Relaxed structures: Y2Ga3

In Y2Ga3, every Ga atom was replaced by Al or Sn. Each began in the structure of Y2Ga3, and the atoms and the lattice relaxed within its symmetry.

Y2Ga3 (Cmcm), relaxed in PBEsol:
{"group": "Cmcm", "cell": {"a": 4.128, "b": 25.299, "c": 4.11}, "sites": [["Ga", "4c", 0, 0.3249, 0.25], ["Ga", "4c", 0, 0.381, 0.75], ["Ga", "4c", 0, 0.476, 0.75], ["Y", "4c", 0, 0.0725, 0.75], ["Y", "4c", 0, 0.2039, 0.25]]}

Y2Ga3 (Cmcm), relaxed in r2SCAN+SOC:
{"group": "Cmcm", "cell": {"a": 4.223, "b": 25.389, "c": 4.127}, "sites": [["Ga", "4c", 0, 0.3249, 0.75], ["Ga", "4c", 0, 0.381, 0.25], ["Ga", "4c", 0, 0.4761, 0.25], ["Y", "4c", 0, 0.0727, 0.25], ["Y", "4c", 0, 0.203, 0.75]]}

Y2Ga3 (Cmcm), relaxed in HSE06:
{"group": "Cmcm", "cell": {"a": 4.225, "b": 25.479, "c": 4.144}, "sites": [["Ga", "4c", 0, 0.3248, 0.25], ["Ga", "4c", 0, 0.3809, 0.75], ["Ga", "4c", 0, 0.4761, 0.75], ["Y", "4c", 0, 0.073, 0.75], ["Y", "4c", 0, 0.2031, 0.25]]}

Y2Ga3 (Cmcm), relaxed in HISS:
{"group": "Cmcm", "cell": {"a": 4.23, "b": 25.364, "c": 4.126}, "sites": [["Ga", "4c", 0, 0.3253, 0.75], ["Ga", "4c", 0, 0.381, 0.25], ["Ga", "4c", 0, 0.4762, 0.25], ["Y", "4c", 0, 0.073, 0.25], ["Y", "4c", 0, 0.203, 0.75]]}

Y2Al3 (Cmcm), relaxed in PBEsol:
{"group": "Cmcm", "cell": {"a": 3.512, "b": 27.406, "c": 4.503}, "sites": [["Al", "4c", 0, 0.3293, 0.25], ["Al", "4c", 0, 0.3811, 0.75], ["Al", "4c", 0, 0.4761, 0.75], ["Y", "4c", 0, 0.0717, 0.75], ["Y", "4c", 0, 0.2115, 0.25]]}

Y2Al3 (Cmcm), relaxed in HSE06:
{"group": "Cmcm", "cell": {"a": 3.596, "b": 27.48, "c": 4.512}, "sites": [["Al", "4c", 0, 0.329, 0.75], ["Al", "4c", 0, 0.3813, 0.25], ["Al", "4c", 0, 0.4762, 0.25], ["Y", "4c", 0, 0.0717, 0.25], ["Y", "4c", 0, 0.2106, 0.75]]}

Y2Al3 (Cmcm), relaxed in HISS:
{"group": "Cmcm", "cell": {"a": 3.607, "b": 27.422, "c": 4.503}, "sites": [["Al", "4c", 0, 0.3291, 0.75], ["Al", "4c", 0, 0.3813, 0.25], ["Al", "4c", 0, 0.4762, 0.25], ["Y", "4c", 0, 0.0717, 0.25], ["Y", "4c", 0, 0.2103, 0.75]]}

Y2Sn3 (Cmcm), unstable to distortion according to a learned potential, relaxed in PBEsol:
{"group": "Cmcm", "cell": {"a": 4.209, "b": 30.47, "c": 4.274}, "sites": [["Sn", "4c", 0, 0.3084, 0.25], ["Sn", "4c", 0, 0.3735, 0.75], ["Sn", "4c", 0, 0.4674, 0.75], ["Y", "4c", 0, 0.0886, 0.75], ["Y", "4c", 0, 0.2073, 0.25]]}

Y2Sn3 (Cmcm), unstable to distortion according to a learned potential, relaxed in r2SCAN+SOC:
{"group": "Cmcm", "cell": {"a": 4.307, "b": 30.732, "c": 4.283}, "sites": [["Sn", "4c", 0, 0.3077, 0.25], ["Sn", "4c", 0, 0.3736, 0.75], ["Sn", "4c", 0, 0.4669, 0.75], ["Y", "4c", 0, 0.0846, 0.75], ["Y", "4c", 0, 0.2064, 0.25]]}

Y2Sn3 (Cmcm), unstable to distortion according to a learned potential, relaxed in HSE06:
{"group": "Cmcm", "cell": {"a": 4.292, "b": 30.697, "c": 4.286}, "sites": [["Sn", "4c", 0, 0.3081, 0.25], ["Sn", "4c", 0, 0.3735, 0.75], ["Sn", "4c", 0, 0.467, 0.75], ["Y", "4c", 0, 0.0864, 0.75], ["Y", "4c", 0, 0.2068, 0.25]]}

Y2Sn3 (Cmcm), unstable to distortion according to a learned potential, relaxed in HISS:
{"group": "Cmcm", "cell": {"a": 4.305, "b": 30.606, "c": 4.267}, "sites": [["Sn", "4c", 0, 0.3083, 0.25], ["Sn", "4c", 0, 0.3734, 0.75], ["Sn", "4c", 0, 0.4669, 0.75], ["Y", "4c", 0, 0.0852, 0.75], ["Y", "4c", 0, 0.2067, 0.25]]}

Y2Al3 (Cmcm), held on the lattice of Y2Ga3, relaxed in r2SCAN:
{"group": "Cmcm", "cell": {"a": 4.223, "b": 25.387, "c": 4.126}, "sites": [["Al", "4c", 0, 0.325, 0.25], ["Al", "4c", 0, 0.3802, 0.75], ["Al", "4c", 0, 0.4757, 0.75], ["Y", "4c", 0, 0.0728, 0.75], ["Y", "4c", 0, 0.2048, 0.25]]}

Y2Al3 (Cmcm), held on the lattice of Y2Ga3, relaxed in PBEsol:
{"group": "Cmcm", "cell": {"a": 4.128, "b": 25.299, "c": 4.11}, "sites": [["Al", "4c", 0, 0.3246, 0.25], ["Al", "4c", 0, 0.3801, 0.75], ["Al", "4c", 0, 0.4756, 0.75], ["Y", "4c", 0, 0.0726, 0.75], ["Y", "4c", 0, 0.2057, 0.25]]}

Y2Al3 (Cmcm), held on the lattice of Y2Ga3, relaxed in HSE06:
{"group": "Cmcm", "cell": {"a": 4.226, "b": 25.48, "c": 4.144}, "sites": [["Al", "4c", 0, 0.3251, 0.25], ["Al", "4c", 0, 0.3803, 0.75], ["Al", "4c", 0, 0.4757, 0.75], ["Y", "4c", 0, 0.0729, 0.75], ["Y", "4c", 0, 0.2045, 0.25]]}

Y2Al3 (Cmcm), held on the lattice of Y2Ga3, relaxed in HISS:
{"group": "Cmcm", "cell": {"a": 4.229, "b": 25.365, "c": 4.127}, "sites": [["Al", "4c", 0, 0.3253, 0.75], ["Al", "4c", 0, 0.3803, 0.25], ["Al", "4c", 0, 0.4758, 0.25], ["Y", "4c", 0, 0.0729, 0.25], ["Y", "4c", 0, 0.2044, 0.75]]}
